Relaxed surfaces of MgBe4S5 (I-4)

Miller indices refer to the conventional cell with roughly a = 7.9 Å, c = 5.0 Å. A slab's termination, or an adsorbate's site, needn't be the most stable one. Unless it was free, the lattice is the bulk crystal's, which may come from another functional.

A (120) slab (24 Be, 6 Mg and 30 S atoms), relaxed in r2SCAN+rVV10:
60
Lattice="5.0421 0 0 0 17.679 0 0 0 23.4872" pbc="T T F"
S 3.433 0.107 7.052
S 3.91 10.346 7.168
S 3.953 14.402 7.218
S 3.763 3.55 7.379
S 3.723 7.008 7.364
Mg 2.761 12.38 7.49
Be 2.775 15.976 7.675
Be 2.724 1.861 7.754
Be 2.773 5.277 7.793
Be 2.814 8.756 7.762
Mg 4.949 0.016 8.924
S 1.102 5.327 8.964
Be 5.015 7.104 9.014
Be 4.951 10.542 8.974
Be 4.975 14.163 9.04
Be 4.997 3.558 9.084
S 1.229 8.821 9.09
S 1.035 12.357 9.139
S 1.33 15.771 9.113
S 1.303 1.942 9.196
S 3.572 10.633 10.631
Be 2.497 8.825 10.832
Be 2.432 12.428 10.786
S 3.725 14.148 10.803
S 3.874 3.386 10.914
S 3.912 7.237 10.856
Be 2.452 15.884 10.908
Be 2.479 1.775 10.977
Mg 2.47 5.322 10.951
S 3.602 17.667 10.973
Mg 4.991 10.589 12.536
Be 5 14.136 12.51
S 1.08 15.924 12.514
Be 4.973 0.027 12.58
S 1.391 8.674 12.631
S 1.352 12.526 12.573
S 1.204 1.763 12.684
Be 4.953 3.483 12.701
Be 5.018 7.086 12.656
S 1.051 5.278 12.857
S 3.556 3.554 14.348
S 3.824 13.969 14.291
S 3.851 0.141 14.374
Be 2.454 1.748 14.447
S 3.75 7.091 14.397
Be 2.476 12.353 14.403
Be 2.43 5.369 14.513
Be 2.494 8.807 14.474
S 3.623 10.584 14.523
Mg 2.427 15.895 14.563
Be 0.293 7.155 15.725
Be 0.252 10.635 15.694
Be 0.203 14.05 15.734
Be 0.254 17.614 15.812
Mg 0.24 3.531 15.997
S 1.202 8.903 16.123
S 1.242 12.361 16.108
S 1.432 1.509 16.269
S 1.389 5.565 16.319
S 0.912 15.805 16.436

A (312) slab (24 Be, 6 Mg and 30 S atoms), relaxed in r2SCAN+rVV10 with the first 20 atoms held:
60
Lattice="6.1327 0 0 1.9873 14.475 0 0 0 23.5782" pbc="T T F"
S 5.183 3.675 10.71
Be 1.02 2.954 10.904
Be 5.123 5.784 10.93
S 3.064 6.303 10.893
Mg 3.024 8.697 10.911
S 6.899 9.495 10.946
Be 7.07 11.593 10.871
S 5.054 12.316 10.911
Be 5.015 14.457 10.939
S 1.094 0.841 11.093
S 2.074 12.372 12.486
Be 1.973 5.815 12.646
Be 0.026 0.006 12.705
S 4.101 0.525 12.669
Mg 4.06 2.919 12.686
S 1.802 3.717 12.722
S 6.09 6.538 12.686
Be 6.052 8.679 12.714
Be 4.043 11.651 12.679
S 4.118 9.538 12.868
S 1.256 0.795 7.056
S 5.132 3.298 7.245
S 2.757 6.578 7.313
S 7.045 9.402 7.357
S 5.101 12.345 7.405
Mg 4.912 5.628 7.539
Be 0.87 2.666 7.711
Be 2.696 8.547 7.741
Be 6.836 11.36 7.815
Be 4.876 14.342 7.759
S 4.116 9.453 8.906
Mg 0.074 0.042 9.017
Be 4.087 2.904 9.027
S 2.059 3.636 9.109
Be 2.007 5.797 9.112
Be 6.093 8.72 9.105
Be 4.095 11.568 9.086
S 2.04 12.126 9.132
S 3.944 0.795 9.226
S 6.182 6.615 9.3
S 3.101 6.601 14.289
S 1.022 0.763 14.43
Be 3.043 0.029 14.469
Be 5.075 5.882 14.517
Be 3.052 8.722 14.517
S 7.119 9.252 14.464
S 4.872 12.417 14.451
Be 0.996 2.901 14.559
Mg 7.134 11.648 14.56
S 5.174 3.728 14.693
Be 3.868 2.656 15.847
Be 5.712 8.564 15.803
Be 7.942 14.358 15.836
Be 3.746 11.507 15.88
Mg 1.792 5.682 16.063
S 4.113 0.676 16.162
S 2.049 3.352 16.312
S 5.774 6.64 16.346
S 3.967 9.507 16.26
S 2.113 12.482 16.532

A (130) slab (40 Be, 10 Mg and 50 S atoms), relaxed in r2SCAN+rVV10 with the first 38 atoms held:
100
Lattice="10.0842 0 0 2.521 12.5009 0 0 0 26.8209" pbc="T T F"
Be 5.027 2.952 11.165
Be 10.069 2.952 11.165
S 1.106 4.709 11.57
S 6.148 4.709 11.57
Be 5.057 6.505 11.709
Be 10.099 6.505 11.709
S 6.457 8.091 11.869
S 11.499 8.091 11.869
Mg 5.042 10.001 12.16
Mg 10.084 10.001 12.16
S 6.457 11.911 12.452
S 11.499 11.911 12.452
Be 2.536 0.995 12.612
Be 7.578 0.995 12.612
S 3.627 2.792 12.751
S 8.669 2.792 12.751
Be 2.506 4.549 13.156
Be 7.548 4.549 13.156
S 3.782 6.25 13.41
S 8.824 6.25 13.41
Be 2.506 7.952 13.665
Be 7.548 7.952 13.665
S 3.627 9.709 14.07
S 8.669 9.709 14.07
Be 2.536 11.506 14.209
Be 7.578 11.506 14.209
S 1.415 0.59 14.369
S 6.457 0.59 14.369
Mg 5.042 2.5 14.661
Mg 10.084 2.5 14.661
S 1.415 4.41 14.952
S 6.457 4.41 14.952
Be 5.057 5.996 15.112
Be 10.099 5.996 15.112
S 6.148 7.792 15.251
S 11.19 7.792 15.251
Be 5.027 9.549 15.656
Be 10.069 9.549 15.656
S 1.339 1.971 7.333
Mg 9.101 1.386 7.378
S 6.641 1.801 7.412
S 6.079 5.324 7.639
S 1.104 5.425 7.7
Be 5.501 3.396 7.971
Be 10.53 3.591 8.095
S 6.313 8.738 8.392
S 11.355 8.787 8.399
Be 5.319 6.981 8.53
Be 10.378 7.034 8.583
S 6.226 12.197 8.907
Be 5.325 10.411 9.036
Be 2.497 1.381 9.08
Be 10.295 10.368 9.054
S 11.219 12.193 9.064
Be 7.368 1.34 9.264
S 3.961 3.024 9.321
S 8.966 3.111 9.401
Mg 7.504 5.017 9.548
Mg 2.559 4.965 9.583
S 3.889 6.911 9.973
S 8.921 6.906 9.978
Be 2.527 8.536 10.091
Be 7.549 8.517 10.081
S 3.644 10.317 10.22
S 8.653 10.31 10.234
Be 7.469 12.078 10.578
Be 2.549 12.09 10.66
S 1.28 1.261 10.892
S 6.255 1.233 10.97
S 6.32 11.239 15.929
S 11.299 11.268 15.851
Be 2.544 0.412 16.163
Be 7.472 0.422 16.241
S 3.635 2.183 16.6
S 8.663 2.191 16.588
Be 2.519 3.97 16.733
Be 7.558 3.979 16.737
S 3.874 5.591 16.844
S 8.935 5.596 16.848
Mg 7.596 7.535 17.241
Mg 2.466 7.487 17.271
S 3.922 9.397 17.419
S 9.006 9.47 17.5
Be 2.321 11.177 17.561
Be 7.539 11.109 17.737
S 1.133 0.326 17.766
Be 5.319 2.061 17.772
Be 10.302 2.164 17.779
S 6.228 0.286 17.909
Be 5.339 5.457 18.234
Be 10.357 5.531 18.295
S 6.318 3.716 18.413
S 1.266 3.762 18.437
Be 5.484 8.909 18.724
Be 10.546 9.107 18.85
S 6.139 7.074 19.118
S 11.129 7.179 19.184
S 11.683 10.704 19.411
Mg 4.062 11.119 19.44
S 6.382 10.527 19.486
